Relaxed structures: amorphous Zn80In10Sn10 oxide

A learned potential made each cell by melting and quenching, and DFT then relaxed it at 0 K.

A cell of the glass, with its volume free (In4O54Sn5Zn38), relaxed in r2SCAN+rVV10:
101
Lattice="10.7416 0 0 0 10.7416 0 0 0 10.7416" pbc="T T T"
Zn 0.219 8.544 0.059
O 2.836 2.681 0.235
O 8.271 3.879 0.159
Zn 6.365 4.092 0.537
Zn 2.689 4.592 0.542
O 7.601 7.632 0.46
O 7.622 0.228 0.599
Sn 0.92 2.026 0.657
O 4.376 0.368 0.794
Zn 3.166 9.589 0.751
In 5.6 6.958 0.947
O 9.77 1.824 1.217
O 0.865 3.95 1.505
Zn 6.079 0.823 1.609
O 5.487 2.754 1.614
O 3.693 5.842 1.603
Zn 0.478 6.065 1.713
O 10.174 9.185 1.738
O 1.693 0.616 1.862
Zn 3.532 1.731 1.891
Zn 9.252 3.788 1.912
O 9.315 5.888 1.979
Zn 8.783 7.833 2.029
Zn 8.834 0.221 2.218
O 6.405 5.38 2.212
O 2.249 8.683 2.264
O 5.056 8.073 2.737
Sn 3.249 7.138 3.141
Sn 0.808 9.844 3.151
O 6.783 0.307 3.341
In 5.075 4.114 3.258
O 1.498 6.093 3.35
O 3.234 2.944 3.388
Zn 1.561 4.175 3.395
O 8.833 3.185 3.634
O 7.744 8.21 3.565
Zn 6.411 6.655 3.736
O 9.996 0.28 3.773
Zn 6.143 9.317 3.84
O 4.521 5.948 4.375
Zn 10.042 2.071 4.569
O 1.939 10.722 4.646
O 0.12 8.574 4.692
Zn 6.256 1.455 4.764
Zn 8.697 4.623 4.773
O 1.032 3.095 4.884
Sn 2.629 1.811 5.001
O 5.75 3.277 5.016
O 2.89 8.022 4.996
In 8.977 7.58 5.096
O 7.415 6.042 5.246
O 4.348 0.82 5.338
Zn 3.692 9.754 5.294
O 10.091 5.839 5.533
Zn 1.061 6.92 5.575
O 5.441 8.682 5.669
Zn 10.357 10.255 5.889
Sn 4.125 6.898 6.221
Zn 6.459 4.559 6.268
O 2.48 5.721 6.347
O 9.949 1.425 6.379
O 6.638 0.753 6.613
O 8.762 9.058 6.561
O 8.174 3.769 6.697
Zn 1.686 4.058 6.661
Zn 6.866 9.563 6.806
O 2.689 2.368 6.938
Zn 8.093 1.873 7.036
Zn 4.928 1.578 7.27
Zn 9.411 5.143 7.29
O 5.376 5.773 7.352
O 0.855 10.31 7.483
O 0.516 7.301 7.628
O 3.592 8.05 7.834
Zn 10.431 2.454 8.026
O 0.269 4.247 8.018
Zn 1.756 8.737 8.025
Zn 2.16 0.87 8.145
Zn 9.502 8.016 8.067
O 3.969 0.305 8.538
O 8.505 6.348 8.541
Zn 6.576 6.792 8.592
O 6.598 8.775 8.612
Zn 10.199 0.02 8.844
O 8.866 1.462 8.79
O 5.161 2.849 8.765
Zn 4.54 4.639 8.836
Zn 1.011 5.863 8.854
Zn 4.758 9.347 8.88
O 0.794 1.452 9.48
O 2.833 5.422 9.504
O 9.524 9.178 9.613
Zn 3.157 7.28 9.778
Zn 4.304 1.66 10.006
O 5.873 5.575 10.064
O 1.938 8.865 10.053
Zn 7.652 9.371 10.207
Zn 8.389 1.912 10.534
In 8.787 5.919 10.586
O 0.15 6.498 10.566
O 4.525 8.356 10.594

A cell of the glass, with its volume free (In4O53Sn5Zn37), relaxed in r2SCAN+rVV10:
99
Lattice="10.7319 0 0 0 10.7319 0 0 0 10.7319" pbc="T T T"
Zn 2.389 10.103 0.075
O 3.668 0.853 0.211
O 8.434 0.705 0.314
O 2.331 5.651 0.324
Zn 10.265 7.081 0.295
O 5.984 9.482 0.25
O 0.28 10.017 0.333
Zn 10.408 1.189 0.381
O 1.201 2.46 0.36
Zn 6.292 6.79 0.506
O 8.239 7.685 0.463
O 9.971 5.155 0.681
Zn 1.025 4.373 0.778
O 6.97 5 0.784
O 5.929 2.468 1.428
Sn 2.654 7.297 1.418
O 4.791 7.32 1.668
Zn 7.48 1.35 1.839
O 0.604 7.589 1.79
Zn 4.284 1.494 1.966
O 2.531 9.38 1.951
Zn 5.559 9.067 2.243
Zn 8.362 7.579 2.331
Zn 1.317 2.196 2.444
Sn 0.485 9.569 2.388
Zn 6.72 4.021 2.521
O 10.663 0.826 2.592
Zn 9.536 4.526 2.56
O 8.402 2.969 2.84
O 0.656 3.99 2.832
O 4.909 10.688 2.975
O 2.735 6.329 3.19
O 2.995 2.081 3.274
O 9.549 8.85 3.37
O 7.478 0.43 3.531
O 8.892 6.112 3.477
Zn 4.645 6.504 3.524
O 6.937 8.206 3.588
Zn 3.269 9.957 3.788
Zn 9.215 1.516 3.871
O 5.898 5.078 3.907
Zn 1.718 4.971 4.044
O 1.32 9.409 4.297
O 4.125 8.206 4.377
Zn 10.214 7.192 4.453
Zn 5.716 0.623 4.636
Sn 8.096 9.597 4.669
In 7.293 6.394 4.933
Zn 2.31 7.759 5.018
In 3.137 2.225 5.334
O 9.345 0.302 5.412
O 0.919 6.423 5.391
O 3.805 0.167 5.509
O 5.32 2.258 5.609
Zn 6.336 3.809 5.554
O 2.734 4.269 5.625
Zn 0.356 10.291 5.734
O 7.998 4.625 5.834
O 8.674 7.854 5.846
O 6.508 9.92 5.917
Zn 4.946 8.608 6.076
O 1.449 1.092 6.346
O 5.645 6.796 6.329
Zn 4.071 5.45 6.588
O 2.921 8.635 6.797
Zn 1.262 5.086 6.86
O 0.038 9.078 7.288
O 5.488 4.346 7.386
Sn 3.075 10.635 7.364
Zn 0.375 2.133 7.518
O 10.667 3.947 7.503
Zn 8.819 4.379 7.507
Zn 5.138 2.495 7.707
Sn 9.225 7.889 7.835
Zn 6.717 10.354 7.773
O 2.665 5.989 7.913
O 3.374 1.8 8.015
Zn 6.359 6.002 7.995
O 4.833 9.864 8.315
O 8.261 6.2 8.402
In 1.821 7.904 8.432
O 8.196 9.408 8.655
O 6.396 1.358 8.818
O 10.111 1.284 8.91
O 1.894 10.175 8.89
Zn 10.664 10.194 8.975
O 7.907 3.609 9.193
O 10.668 7.32 9.17
Zn 8.299 1.692 9.281
O 5.32 6.575 9.527
Zn 3.591 5.486 9.601
Zn 4.799 8.434 9.677
Zn 2.785 2.282 9.911
O 4.139 3.669 9.874
Zn 5.252 0.321 10.052
Zn 8.541 5.158 10.213
In 6.082 3.498 10.311
O 2.943 8.17 10.267
Zn 7.936 9.557 10.639

A cell of the glass, with its volume free (In4O54Sn5Zn38), relaxed in r2SCAN+rVV10:
101
Lattice="10.8494 0 0 0 10.8494 0 0 0 10.8494" pbc="T T T"
Zn 2.671 2.704 0.062
In 10.576 5.594 0.122
Zn 8.166 8.501 0.122
O 8.862 6.725 0.562
O 6.248 8.778 0.641
O 8.763 1.268 0.716
Zn 10.444 2.334 0.822
O 6.241 5.859 0.927
O 0.922 7.104 0.913
Zn 0.088 8.924 1.028
O 5.789 1.409 1.178
O 1.511 2.051 1.374
O 3.543 3.894 1.423
Zn 7.978 4.754 1.421
Zn 3.079 9.306 1.375
O 10.064 4.177 1.55
Sn 4.383 5.675 1.567
O 9.187 9.068 1.897
Zn 6.645 7.403 2.137
In 6.129 10.385 2.057
O 3.538 7.347 2.245
Zn 1.109 0.471 2.43
Zn 5.365 2.81 2.438
Zn 9.395 7.224 2.466
O 1.387 9.364 2.47
Zn 8.371 1.744 2.633
O 4.114 10.249 2.632
O 7.288 3.375 2.777
Zn 2.408 3.103 2.871
Zn 1.689 7.28 2.902
O 7.9 6.149 3.013
O 10.222 1.165 3.172
O 5.098 5.013 3.434
Zn 10.35 4.606 3.483
O 6.201 8.611 3.538
Zn 9.362 10.23 3.463
O 7.517 0.18 3.576
O 0 6.561 3.558
O 4.013 2.395 3.78
Zn 4.307 8.613 3.951
O 1.059 3.634 4.101
Sn 6.963 4.879 4.241
Zn 3.805 0.55 4.256
O 1.852 0.55 4.369
Zn 1.434 9.557 4.591
O 2.612 8.013 4.741
Zn 0.444 1.813 4.882
O 8.975 4.457 4.888
O 10.363 9.292 4.957
Zn 6.745 9.835 5.051
Zn 10.469 7.357 5.266
Zn 4.407 3.402 5.353
O 4.804 10.16 5.358
O 6.47 3.263 5.511
Zn 8.504 2.728 5.67
Zn 1.627 4.304 5.829
O 6.875 6.156 5.818
O 9.734 1.407 6.062
Zn 2.997 6.816 6.168
O 1.03 6.15 6.278
O 3.468 4.785 6.359
Zn 9.654 10.324 6.49
O 1.31 2.641 6.725
Zn 8.491 5.452 6.675
O 7.789 9.766 6.684
O 4.647 1.945 6.907
O 9.472 7.132 6.975
Zn 5.718 6.445 7.237
Zn 4.428 10.606 7.16
O 8.192 3.698 7.46
Sn 6.252 2.962 7.599
Zn 2.84 2.033 7.722
Zn 10.815 1.788 7.766
O 3.982 7.057 7.821
O 2.67 0.093 7.903
Zn 8.146 8.257 7.948
Sn 0.231 6.401 8.069
O 10.711 10.68 8.1
O 5.637 4.673 8.406
Zn 7.107 10.615 8.443
O 5.407 9.829 8.557
In 3.536 5.04 8.672
O 7.043 1.627 8.839
O 6.769 7.179 8.839
O 0.997 8.054 8.81
O 9.695 5.399 9.066
Sn 1.492 9.956 9.094
Zn 9.043 3.492 9.189
O 3.316 3.06 9.267
O 1.514 5.469 9.358
O 8.493 9.598 9.453
O 10.409 2.24 9.607
In 5.01 8.215 9.706
Zn 6.845 5.536 9.876
Zn 9.639 0.285 10
Zn 2.22 7.201 10.309
O 3.035 9.074 10.324
O 3.992 6.336 10.449
O 7.678 3.907 10.507
Zn 7.09 2.034 10.785
O 0.52 10.431 10.774
